Relaxed surfaces of NbTi2O6 (P42/mnm)

Miller indices refer to the conventional cell with roughly a = 4.7 Å, c = 9.0 Å. A slab's termination, or an adsorbate's site, needn't be the most stable one. Unless it was free, the lattice is the bulk crystal's, which may come from another functional.

A (110) slab (8 Nb, 48 O and 16 Ti atoms, net moment 8 μB), relaxed in r2SCAN:
72
Lattice="6.6133 0 0 0 8.9919 0 0 0 27.3053" pbc="T T F"
O 0 2.983 7.33
O 0 6.009 7.33
O 0 0 7.363
Ti 0 1.468 8.428
Nb 0 4.496 8.416
Ti 0 7.524 8.428
O 2.035 1.511 8.477
O 4.578 1.511 8.477
O 2.035 7.481 8.477
O 4.578 7.481 8.477
O 2.051 4.496 8.574
O 4.563 4.496 8.574
Nb 3.307 0 8.91
Ti 3.307 2.972 8.886
Ti 3.307 6.02 8.886
O 0 0 9.899
O 0 2.979 9.906
O 0 6.013 9.906
O 3.307 0 10.73
O 3.307 2.932 10.712
O 3.307 6.06 10.712
Nb 0 0 11.831
Ti 0 3.004 11.782
Ti 0 5.988 11.782
O 1.32 4.496 11.93
O 5.294 4.496 11.93
O 1.329 1.495 11.958
O 5.284 1.495 11.958
O 1.329 7.497 11.958
O 5.284 7.497 11.958
Nb 3.307 4.496 12.093
Ti 3.307 1.553 12.191
Ti 3.307 7.439 12.191
O 3.307 0 13.334
O 3.307 2.982 13.42
O 3.307 6.01 13.42
O 0 2.982 13.886
O 0 6.01 13.886
O 0 0 13.971
Ti 0 1.553 15.114
Ti 0 7.439 15.114
Nb 0 4.496 15.212
O 1.977 1.495 15.348
O 4.636 1.495 15.348
O 1.977 7.497 15.348
O 4.636 7.497 15.348
O 1.987 4.496 15.375
O 4.626 4.496 15.375
Nb 3.307 0 15.474
Ti 3.307 3.004 15.524
Ti 3.307 5.988 15.524
O 0 0 16.575
O 0 2.932 16.593
O 0 6.06 16.593
O 3.307 0 17.406
O 3.307 2.979 17.399
O 3.307 6.013 17.399
Nb 0 0 18.395
Ti 0 2.972 18.419
Ti 0 6.02 18.419
O 1.256 4.496 18.732
O 5.357 4.496 18.732
O 1.272 1.511 18.828
O 5.342 1.511 18.828
O 1.272 7.481 18.828
O 5.342 7.481 18.828
Ti 3.307 1.468 18.877
Nb 3.307 4.496 18.889
Ti 3.307 7.524 18.877
O 3.307 0 19.943
O 3.307 2.983 19.975
O 3.307 6.009 19.975

A (100) slab (6 Nb, 36 O and 12 Ti atoms, net moment 1.4 μB), relaxed in r2SCAN:
54
Lattice="4.6763 0 0 0 8.9919 0 0 0 28.313" pbc="T T F"
O 1.743 2.997 7.332
O 1.743 5.995 7.332
O 1.688 0 7.364
Ti 2.242 1.47 8.321
Ti 2.242 7.522 8.321
Nb 2.208 4.496 8.397
O 3.41 0 9.103
O 3.423 2.995 9.13
O 3.423 5.996 9.13
O 1.012 1.52 9.668
O 0.957 4.496 9.729
O 1.012 7.472 9.668
Nb 4.635 0 10.65
Ti 4.59 2.865 10.65
Ti 4.59 6.127 10.65
O 3.694 4.496 11.507
O 3.606 1.519 11.595
O 3.606 7.473 11.595
O 1.338 0 12.101
O 1.323 2.985 12.07
O 1.323 6.006 12.07
Nb 2.3 4.496 12.876
Ti 2.278 1.475 13.028
Ti 2.278 7.517 13.028
O 3.157 0 13.914
O 3.157 2.999 13.891
O 3.157 5.993 13.891
O 0.818 1.497 14.422
O 0.819 4.496 14.4
O 0.818 7.495 14.422
Ti 4.616 3.021 15.285
Ti 4.616 5.971 15.285
Nb 4.638 0 15.437
O 3.662 1.511 16.243
O 3.677 4.496 16.212
O 3.662 7.481 16.243
O 1.268 2.977 16.718
O 1.268 6.015 16.718
O 1.355 0 16.806
Ti 2.251 1.631 17.663
Nb 2.296 4.496 17.663
Ti 2.251 7.36 17.663
O 3.295 0 18.584
O 3.35 2.976 18.645
O 3.35 6.016 18.645
O 1.084 1.501 19.183
O 1.072 4.496 19.21
O 1.084 7.491 19.183
Nb 4.546 0 19.916
Ti 4.58 3.026 19.992
Ti 4.58 5.966 19.992
O 4.026 4.496 20.949
O 4.081 1.499 20.981
O 4.081 7.493 20.981
